Relaxed structures from a DFT study of these cases:
- rutile TiO2 with 1 Zn for Ti and 2 F for O in 8 formula units; lowest arrangement found, stress-free
- anatase TiO2 with 1 Zn for Ti and 2 F for O in 8 formula units; lowest arrangement found, stress-free
- α-PbO2-type TiO2 with 1 Zn for Ti and 2 F for O in 8 formula units; lowest arrangement found, stress-free

They can include metastable forms, forms that only their symmetry keeps from distorting, and reference structures, such as a clean host or a free molecule. Many lattices were held, and may come from another functional. Learned potentials proposed many of the starting structures, and made any amorphous part.

A crystal, started in the rutile structure (2 F, 14 O, 7 Ti and 1 Zn atoms), loosely relaxed in PBEsol with the lattice free:
24
Lattice="4.6168 4.6092 -0.01 4.6332 -4.6256 0.0035 -4.6207 0.0169 -5.9325" pbc="T T T"
O -1.37 -1.441 -5.862
Ti -4.434 0.085 -5.891
O 1.432 1.358 -5.882
Ti 2.395 2.222 -4.536
Zn 2.38 -2.464 -4.36
F 0.943 -0.944 -4.398
O -0.808 0.802 -4.409
O 3.757 0.841 -4.428
O 0.917 3.682 -4.435
Ti 4.629 -0.12 -2.992
Ti -0.126 0.005 -2.863
O 1.422 1.357 -2.945
O 3.229 3.155 -2.947
O 1.364 -3.316 -2.789
O 3.265 -1.417 -2.829
Ti 2.206 2.268 -1.584
Ti 2.241 -2.322 -1.546
O 3.746 -3.764 -1.443
O 5.544 -0.967 -1.422
O 0.913 -0.928 -1.446
O 3.71 0.871 -1.412
Ti 4.555 0.04 -0.055
F 3.274 3.224 -0.063
O 1.434 1.375 -0.028

A crystal, started in the rutile structure (Ti7ZnO14F2), loosely relaxed in PBEsol with the lattice free:
{"group": "Imm2", "cell": {"a": 6.441, "b": 11.855, "c": 6.609}, "sites": [["F", "4d", 0, 0.3657, 0.795], ["O", "4c", 0.1922, 0, 0.5001], ["O", "4c", 0.1937, 0.5, 0.5013], ["O", "4d", 0, 0.1234, 0.8086], ["O", "4d", 0, 0.1239, 0.1956], ["O", "4d", 0, 0.3658, 0.2018], ["O", "8e", 0.1973, 0.2488, 0.5013], ["Ti", "2a", 0, 0, 0.0015], ["Ti", "4d", 0, 0.121, 0.5138], ["Ti", "4d", 0, 0.2425, 0.0167], ["Ti", "4d", 0, 0.373, 0.4774], ["Zn", "2b", 0, 0.5, 0.0161]]}

A crystal, started in the rutile structure (2 F, 14 O, 7 Ti and 1 Zn atoms), loosely relaxed in PBEsol with the lattice free:
24
Lattice="4.6303 4.6292 0.0059 4.6072 -4.6062 -0.0122 -4.6147 -0.0233 -5.9466" pbc="T T T"
O -1.421 -1.438 -5.928
O 1.422 1.404 -5.916
Ti -0.055 -0.072 -5.838
Ti 2.245 -2.371 -4.623
O 0.914 -0.913 -4.481
O -0.897 0.895 -4.488
Ti 2.162 2.43 -4.382
O 0.886 3.718 -4.366
F 3.665 0.945 -4.337
O 1.427 -3.207 -3.002
F 3.256 -1.365 -3.001
O 1.415 1.419 -2.964
O 3.218 3.219 -2.976
Ti 0.058 0.016 -2.879
Ti 4.806 0.08 -2.853
O 3.67 -3.658 -1.62
O 0.987 -0.977 -1.648
O 5.531 -0.873 -1.479
O 3.736 0.902 -1.481
Ti 2.433 2.314 -1.486
Ti 2.286 -2.386 -1.361
Zn 0.026 -0.052 -0.062
O 1.424 1.431 -0.017
O 3.19 3.187 -0.006

A crystal, started in the rutile structure (2 F, 14 O, 7 Ti and 1 Zn atoms), loosely relaxed in PBEsol with the lattice free:
24
Lattice="4.6163 4.6288 0.0041 4.6042 -4.6167 0.0045 -4.6158 -0.0058 -5.9567" pbc="T T T"
Ti 0.086 0.148 -5.862
O 1.43 1.455 -5.947
Ti 4.576 0.106 -5.814
O 0.926 -0.934 -4.583
O -0.964 0.96 -4.622
Ti 2.239 -2.279 -4.507
O 3.697 0.92 -4.455
O 0.893 3.73 -4.449
Ti 2.211 2.289 -4.292
O 1.412 -3.225 -2.978
O 3.185 -1.431 -2.966
Zn -0.071 0.026 -3.024
O 1.412 1.421 -2.961
O 3.184 3.178 -2.972
Ti 4.574 -0.11 -2.859
Ti 2.351 -2.506 -1.578
O 5.511 -0.897 -1.496
O 3.718 0.898 -1.503
Ti 2.39 2.338 -1.466
O 3.692 -3.714 -1.396
F 0.989 -0.959 -1.37
F 3.231 -1.381 -0.016
O 1.392 1.407 -0.029
O 3.227 3.235 -0.029

A crystal, started in the rutile structure (Ti7ZnO14F2), relaxed in PBEsol with the lattice free:
{"group": "C2/m", "cell": {"a": 13.529, "b": 6.446, "c": 6.632, "beta": 119.1}, "sites": [["F", "4i", 0.1361, 0, 0.8458], ["O", "4g", 0, 0.1936, 0], ["O", "4h", 0, 0.3083, 0.5], ["O", "4i", 0.1236, 0.5, 0.3172], ["O", "4i", 0.1238, 0.5, 0.9319], ["O", "4i", 0.1319, 0, 0.4357], ["O", "8j", 0.249, 0.3029, 0.7493], ["Ti", "2b", 0, 0.5, 0], ["Ti", "4i", 0.1211, 0.5, 0.6401], ["Ti", "4i", 0.1266, 0, 0.1557], ["Ti", "4i", 0.243, 0.5, 0.2596], ["Zn", "2c", 0, 0, 0.5]]}

A crystal, started in the rutile structure (Ti7ZnO14F2), relaxed in r2SCAN+rVV10 with the lattice free:
{"group": "C2/m", "cell": {"a": 13.559, "b": 6.437, "c": 6.608, "beta": 118.96}, "sites": [["F", "4i", 0.1352, 0, 0.8442], ["O", "4g", 0, 0.1938, 0], ["O", "4h", 0, 0.3082, 0.5], ["O", "4i", 0.1237, 0.5, 0.9316], ["O", "4i", 0.1239, 0.5, 0.3182], ["O", "4i", 0.132, 0, 0.4355], ["O", "8j", 0.2492, 0.3027, 0.7504], ["Ti", "2b", 0, 0.5, 0], ["Ti", "4i", 0.1209, 0.5, 0.6383], ["Ti", "4i", 0.1266, 0, 0.1551], ["Ti", "4i", 0.2431, 0.5, 0.2593], ["Zn", "2c", 0, 0, 0.5]]}

A crystal, started in the rutile structure (Ti7ZnO14F2), relaxed in LDA with the lattice free:
{"group": "C2/m", "cell": {"a": 13.414, "b": 6.388, "c": 6.548, "beta": 118.93}, "sites": [["F", "4i", 0.1358, 0, 0.8462], ["O", "4g", 0, 0.194, 0], ["O", "4h", 0, 0.307, 0.5], ["O", "4i", 0.1236, 0.5, 0.3189], ["O", "4i", 0.124, 0.5, 0.9317], ["O", "4i", 0.1313, 0, 0.436], ["O", "8j", 0.2491, 0.3025, 0.7498], ["Ti", "2b", 0, 0.5, 0], ["Ti", "4i", 0.1211, 0.5, 0.6363], ["Ti", "4i", 0.1264, 0, 0.1546], ["Ti", "4i", 0.2431, 0.5, 0.258], ["Zn", "2c", 0, 0, 0.5]]}

A crystal, started in the columbite structure (2 F, 14 O, 7 Ti and 1 Zn atoms), loosely relaxed in PBEsol with the lattice free:
24
Lattice="-0.0125 0.0188 4.9375 4.6037 5.5591 0.0094 -4.528 5.4965 0.0326" pbc="T T T"
O -1.209 2.092 0.406
O 3.564 4.881 0.395
O -1.15 7.553 0.443
F -1.071 4.861 0.51
Ti 2.283 3.736 1.214
Ti 0.073 0.966 1.253
Ti -2.423 3.615 1.292
Ti 0.004 6.483 1.44
O 1.111 4.933 1.909
O 1.251 2.115 2.093
O -3.51 4.852 2.096
O 1.266 7.677 2.107
O -1.282 3.344 2.827
O -1.003 6.222 2.918
O 3.579 6.21 2.885
O -1.174 8.957 2.913
Zn 0.086 4.527 3.606
Ti 2.504 7.509 3.703
Ti -2.28 7.368 3.827
Ti -0.032 10.106 3.761
O 1.328 3.385 4.57
O -3.483 6.164 4.599
F 1.115 6.286 4.565
O 1.3 8.979 4.57

A crystal, started in the columbite structure (2 F, 14 O, 7 Ti and 1 Zn atoms), loosely relaxed in PBEsol with the lattice free:
24
Lattice="-0.0119 0.0033 4.9214 4.5434 5.5224 -0.0073 -4.5954 5.5654 0.0146" pbc="T T T"
O -1.265 2.115 0.41
O 3.472 4.843 0.4
O -1.085 4.888 0.406
O -1.245 7.694 0.413
Ti 2.225 3.537 0.985
Ti -0.076 6.568 1.195
Ti -0.046 0.977 1.264
Ti -2.402 3.721 1.304
O 1.191 2.153 1.939
F 1.09 4.848 2.023
O -3.558 4.905 2.113
O 1.204 7.657 2.068
O -0.96 6.126 2.776
F -1.253 9.061 2.815
O -1.289 3.437 2.878
O 3.467 6.198 2.876
Zn -2.366 7.268 3.596
Ti 2.253 7.331 3.728
Ti -0.186 4.657 3.759
Ti 0.026 10.268 3.836
O 1.181 3.512 4.458
O 0.996 6.199 4.52
O -3.628 6.153 4.598
O 1.183 8.959 4.555

A crystal, started in the columbite structure (2 F, 14 O, 7 Ti and 1 Zn atoms), loosely relaxed in PBEsol with the lattice free:
24
Lattice="0.0069 0.008 4.9142 4.6341 5.5934 0.0153 -4.5277 5.5053 0.0026" pbc="T T T"
O -1.209 2.104 0.383
O -1.022 4.903 0.427
O 3.586 4.921 0.395
O -1.139 7.61 0.403
Ti -2.236 3.786 1.153
Ti 2.323 3.783 1.219
Ti 0.116 0.935 1.278
Ti -0.121 6.34 1.32
O 1.143 4.946 1.945
O -3.497 4.853 2.049
F 1.26 7.638 2.035
O 1.258 2.127 2.083
O -1.324 3.312 2.756
O -1.019 6.252 2.846
O 3.616 6.235 2.876
O -1.128 8.981 2.866
Zn 0.032 4.502 3.605
Ti 2.551 7.511 3.734
Ti 0.03 10.114 3.713
Ti -2.279 7.421 3.796
O -3.466 6.173 4.548
F 1.167 6.325 4.495
O 1.345 8.99 4.515
O 1.359 3.408 4.55

A crystal, started in the columbite structure (2 F, 14 O, 7 Ti and 1 Zn atoms), loosely relaxed in PBEsol with the lattice free:
24
Lattice="0.0083 0.012 4.915 4.539 5.5381 0.0211 -4.5597 5.5553 0.0057" pbc="T T T"
O -1.229 2.086 0.36
O 3.507 4.854 0.435
O -1.241 7.622 0.416
O -1.059 4.892 0.473
Ti -0.009 0.972 1.246
Ti -2.281 3.761 1.178
Ti -0.073 6.475 1.308
Ti 2.299 3.763 1.388
O 1.078 4.904 2.001
O 1.233 2.12 2.096
O -3.521 4.88 2.074
O 1.188 7.608 2.067
O -1.28 3.333 2.768
O -1.092 6.244 2.859
O 3.513 6.169 2.875
O -1.268 8.98 2.95
Zn -0.103 4.604 3.644
Ti 2.386 7.491 3.586
Ti -2.251 7.324 3.722
Ti 0.012 10.154 3.742
O -3.519 6.21 4.54
F 1.08 6.25 4.544
O 1.226 8.971 4.509
F 1.261 3.382 4.599

A crystal, started in the columbite structure (2 F, 14 O, 7 Ti and 1 Zn atoms), loosely relaxed in PBEsol with the lattice free:
24
Lattice="-0.008 0.0004 4.9306 4.5445 5.5201 -0.007 -4.5538 5.5277 0.0078" pbc="T T T"
O -1.224 2.13 0.341
O -1.003 4.974 0.403
O -1.265 7.679 0.441
O 3.505 4.904 0.473
Zn -2.336 3.697 1.109
Ti -0.103 1.083 1.239
Ti 2.205 3.758 1.348
Ti -0.103 6.521 1.317
O 1.21 2.166 2.11
O 1.012 4.92 2.105
F -3.55 4.988 2.139
O 1.203 7.653 2.064
F -1.177 3.478 2.942
O -1.093 6.239 2.908
O 3.476 6.265 2.858
O -1.281 9.015 2.921
Ti 2.153 7.366 3.663
Ti -2.335 7.386 3.776
Ti -0.092 10.156 3.835
Ti 0.034 4.724 3.87
O 1.162 8.966 4.352
O 1.22 3.467 4.583
O -3.547 6.22 4.579
O 1.035 6.223 4.56

A crystal, started in the columbite structure (2 F, 14 O, 7 Ti and 1 Zn atoms), relaxed in PBEsol with the lattice free:
24
Lattice="-0.0172 -0.0074 4.9358 4.5594 5.5179 -0.0242 -4.5676 5.5246 0.0077" pbc="T T T"
O -1.278 2.194 0.363
O -1.017 4.885 0.381
O -1.225 7.615 0.395
O 3.536 4.808 0.451
Ti -2.175 3.595 1.127
Ti 2.174 3.643 1.223
Ti 0.016 6.482 1.178
Zn -0.122 0.99 1.366
O 1.244 7.614 2.04
O 1.323 2.129 2.1
F -3.472 4.807 2.149
O 1.048 4.854 2.068
O -1.23 3.418 2.852
O -1.019 6.169 2.854
O -1.221 8.921 2.895
O 3.511 6.131 3.046
Ti -2.174 7.392 3.603
Ti -0.022 4.555 3.677
Ti 2.262 7.324 3.663
Ti -0.16 10.092 3.839
O 1.22 3.409 4.54
F -3.432 6.157 4.489
O 1.036 6.184 4.528
O 1.216 8.988 4.529

A crystal, started in the columbite structure (2 F, 14 O, 7 Ti and 1 Zn atoms), loosely relaxed in r2SCAN+rVV10 with the lattice free:
24
Lattice="-0.0157 -0.0057 4.9386 4.5563 5.5193 -0.0209 -4.5576 5.5204 0.0082" pbc="T T T"
O -1.271 2.196 0.359
O -1.021 4.887 0.381
O -1.217 7.618 0.397
O 3.531 4.814 0.452
Ti -2.168 3.594 1.131
Ti 2.181 3.649 1.226
Ti 0.021 6.483 1.185
Zn -0.107 0.989 1.358
O 1.243 7.621 2.046
O 1.32 2.137 2.11
F -3.461 4.818 2.149
O 1.053 4.86 2.074
O -1.221 3.412 2.85
O -1.022 6.161 2.855
O -1.207 8.913 2.897
O 3.51 6.13 3.042
Ti -2.171 7.388 3.609
Ti -0.019 4.552 3.682
Ti 2.269 7.319 3.669
Ti -0.151 10.089 3.841
O 1.217 3.402 4.548
F -3.426 6.149 4.504
O 1.041 6.177 4.535
O 1.217 8.985 4.535

A crystal, started in the columbite structure (2 F, 14 O, 7 Ti and 1 Zn atoms), loosely relaxed in LDA with the lattice free:
24
Lattice="-0.0135 -0.0087 4.8964 4.5138 5.4609 -0.0223 -4.5216 5.4674 0.0028" pbc="T T T"
O -1.256 2.167 0.359
O -1.011 4.839 0.381
O -1.217 7.542 0.389
O 3.505 4.766 0.453
Ti -2.155 3.553 1.127
Ti 2.167 3.602 1.21
Ti 0.013 6.407 1.173
Zn -0.118 0.971 1.347
O 1.039 4.809 2.049
O 1.231 7.542 2.022
O 1.3 2.1 2.079
F -3.435 4.76 2.134
O -1.217 3.381 2.829
O -1.011 6.103 2.831
O -1.208 8.827 2.86
O 3.487 6.067 3.018
Ti -0.015 4.52 3.649
Ti -2.17 7.32 3.575
Ti 2.248 7.257 3.634
Ti -0.148 9.988 3.796
O 1.211 3.364 4.496
F -3.395 6.082 4.458
O 1.028 6.113 4.489
O 1.209 8.886 4.487
